Relaxed crystal structures

KEuCl3 (R-3), relaxed in r2SCAN+rVV10:
{"group": "R-3", "cell": {"a": 7.487, "c": 20.016}, "sites": [["K", "6c", 0, 0, 0.1401], ["Eu", "6c", 0, 0, 0.3463], ["Cl", "18f", 0.0244, 0.3875, 0.9198]]}

K2LaIO6 (Fm-3m), relaxed in r2SCAN+rVV10:
{"group": "Fm-3m", "cell": {"a": 8.467}, "sites": [["K", "8c", 0.25, 0.25, 0.25], ["La", "4a", 0, 0, 0], ["I", "4b", 0.5, 0.5, 0.5], ["O", "24e", 0.278, 0, 0]]}

Na2LaIO6 (R-3), relaxed in r2SCAN+rVV10:
{"group": "R-3", "cell": {"a": 5.81, "c": 14.033}, "sites": [["Na", "6c", 0, 0, 0.231], ["La", "3b", 0, 0, 0.5], ["I", "3a", 0, 0, 0], ["O", "18f", 0.2421, 0.2806, 0.0779]]}

KNa(NO3)2 (R-3), relaxed in r2SCAN+rVV10:
{"group": "R-3", "cell": {"a": 5.276, "c": 17.1}, "sites": [["K", "3a", 0, 0, 0], ["Na", "3b", 0, 0, 0.5], ["N", "6c", 0, 0, 0.2453], ["O", "18f", 0.1986, -0.0639, 0.2458]]}

KY(CO3)2 (R-3), relaxed in r2SCAN+rVV10:
{"group": "R-3", "cell": {"a": 5.217, "c": 17.442}, "sites": [["K", "3a", 0, 0, 0], ["Y", "3b", 0, 0, 0.5], ["C", "6c", 0, 0, 0.2409], ["O", "18f", 0.2071, -0.0648, 0.2414]]}

KLa(CO3)2 (R-3), relaxed in r2SCAN+rVV10:
{"group": "R-3", "cell": {"a": 5.324, "c": 18.349}, "sites": [["K", "3a", 0, 0, 0], ["La", "3b", 0, 0, 0.5], ["C", "6c", 0, 0, 0.2436], ["O", "18f", 0.223, -0.0335, 0.2436]]}

KLi(NO3)2 (R-3), relaxed in r2SCAN+rVV10:
{"group": "R-3", "cell": {"a": 5.017, "c": 16.67}, "sites": [["K", "3a", 0, 0, 0], ["Li", "3b", 0, 0, 0.5], ["N", "6c", 0, 0, 0.2385], ["O", "18f", 0.2009, -0.0783, 0.2396]]}

KAg(NO3)2 (R-3), relaxed in r2SCAN+rVV10:
{"group": "R-3", "cell": {"a": 5.33, "c": 17.531}, "sites": [["K", "3a", 0, 0, 0], ["Ag", "3b", 0, 0, 0.5], ["N", "6c", 0, 0, 0.2444], ["O", "18f", 0.2207, -0.027, 0.2448]]}

KTl(CO3)2 (R-3), relaxed in r2SCAN+rVV10:
{"group": "R-3", "cell": {"a": 5.006, "c": 18.794}, "sites": [["K", "3a", 0, 0, 0], ["Tl", "3b", 0, 0, 0.5], ["C", "6c", 0, 0, 0.2331], ["O", "18f", 0.2528, -0.0079, 0.2347]]}

KLi(NO3)2 (R-3), relaxed in r2SCAN:
{"group": "R-3", "cell": {"a": 5.036, "c": 17.109}, "sites": [["K", "3a", 0, 0, 0], ["Li", "3b", 0, 0, 0.5], ["N", "6c", 0, 0, 0.2375], ["O", "18f", 0.2041, -0.0727, 0.2385]]}

KCu(NO3)2 (R-3), relaxed in r2SCAN:
{"group": "R-3", "cell": {"a": 4.972, "c": 17.982}, "sites": [["K", "3a", 0, 0, 0], ["Cu", "3b", 0, 0, 0.5], ["N", "6c", 0, 0, 0.2377], ["O", "18f", 0.2183, -0.0604, 0.2383]]}

KPa(BO3)2 (R-3), relaxed in r2SCAN+rVV10:
{"group": "R-3", "cell": {"a": 5.284, "c": 17.233}, "sites": [["K", "3a", 0, 0, 0], ["Pa", "3b", 0, 0, 0.5], ["B", "6c", 0, 0, 0.2398], ["O", "18f", 0.2159, -0.0727, 0.2396]]}

KSc(CO3)2 (R-3), relaxed in r2SCAN+rVV10:
{"group": "R-3", "cell": {"a": 5.033, "c": 17.054}, "sites": [["K", "3a", 0, 0, 0], ["Sc", "3b", 0, 0, 0.5], ["C", "6c", 0, 0, 0.2364], ["O", "18f", 0.2082, -0.0759, 0.2375]]}

KV(BO3)2 (R-3), relaxed in r2SCAN+rVV10:
{"group": "R-3", "cell": {"a": 4.861, "c": 16.742}, "sites": [["K", "3a", 0, 0, 0], ["V", "3b", 0, 0, 0.5], ["B", "6c", 0, 0, 0.2287], ["O", "18f", 0.2264, -0.0888, 0.2313]]}

KNa(NO3)2 (R-3), relaxed in r2SCAN:
{"group": "R-3", "cell": {"a": 5.297, "c": 17.554}, "sites": [["K", "3a", 0, 0, 0], ["Na", "3b", 0, 0, 0.5], ["N", "6c", 0, 0, 0.2448], ["O", "18f", 0.1994, -0.0615, 0.2454]]}
